Relaxed crystal structures

Na5Ti3O8 (F222), relaxed in r2SCAN:
{"group": "F222", "cell": {"a": 6.315, "b": 8.885, "c": 12.239}, "sites": [["Ti", "4a", 0, 0, 0], ["Ti", "8h", 0.25, 0.25, 0.1306], ["Na", "8g", 0, 0, 0.258], ["Na", "8h", 0.25, 0.25, 0.6312], ["Na", "4b", 0, 0, 0.5], ["O", "8f", 0, 0.2261, 0], ["O", "16k", 0.2241, 0.0318, 0.1119], ["O", "8j", 0.0376, 0.25, 0.25]]}

Li4Ti3O8 (C2), relaxed in r2SCAN:
{"group": "C2", "cell": {"a": 5.722, "b": 11.465, "c": 5.195, "beta": 123.12}, "sites": [["Ti", "2a", 0, 0, 0], ["Ti", "2b", 0.5, 0.119, 0.5], ["Ti", "2b", 0.5, 0.3689, 0.5], ["Li", "2a", 0, 0.2604, 0], ["Li", "2a", 0, 0.7479, 0], ["Li", "2a", 0, 0.499, 0], ["Li", "2b", 0.5, 0.6476, 0.5], ["O", "4c", 0.2226, 0.0082, 0.4617], ["O", "4c", 0.2689, 0.1177, 0.051], ["O", "4c", 0.2102, 0.8845, 0.9393], ["O", "4c", 0.2773, 0.2493, 0.5015]]}

Li4Ti3O8 (P2), relaxed in r2SCAN:
{"group": "P2", "cell": {"a": 5.615, "b": 5.636, "c": 5.226, "beta": 122.73}, "sites": [["Ti", "1a", 0, 0, 0], ["Ti", "1d", 0.5, 0.285, 0.5], ["Ti", "1b", 0, 0.7496, 0.5], ["Li", "1c", 0.5, 0.0027, 0], ["Li", "1b", 0, 0.2564, 0.5], ["Li", "1a", 0, 0.5067, 0], ["Li", "1c", 0.5, 0.5113, 0], ["O", "2e", 0.2196, 0.0116, 0.457], ["O", "2e", 0.2732, 0.2436, 0.061], ["O", "2e", 0.2103, 0.765, 0.9355], ["O", "2e", 0.2497, 0.4994, 0.5114]]}

Li4Ti3O8 (C2), relaxed in r2SCAN:
{"group": "C2", "cell": {"a": 5.728, "b": 11.36, "c": 5.059, "beta": 122.13}, "sites": [["Ti", "2a", 0, 0, 0], ["Ti", "2b", 0.5, 0.6437, 0.5], ["Ti", "2b", 0.5, 0.3647, 0.5], ["Li", "2a", 0, 0.2618, 0], ["Li", "2a", 0, 0.7448, 0], ["Li", "2a", 0, 0.499, 0], ["Li", "2b", 0.5, 0.1131, 0.5], ["O", "4c", 0.2117, 0.0047, 0.4616], ["O", "4c", 0.2193, 0.123, 0.9553], ["O", "4c", 0.213, 0.8815, 0.9448], ["O", "4c", 0.2603, 0.2471, 0.5019]]}
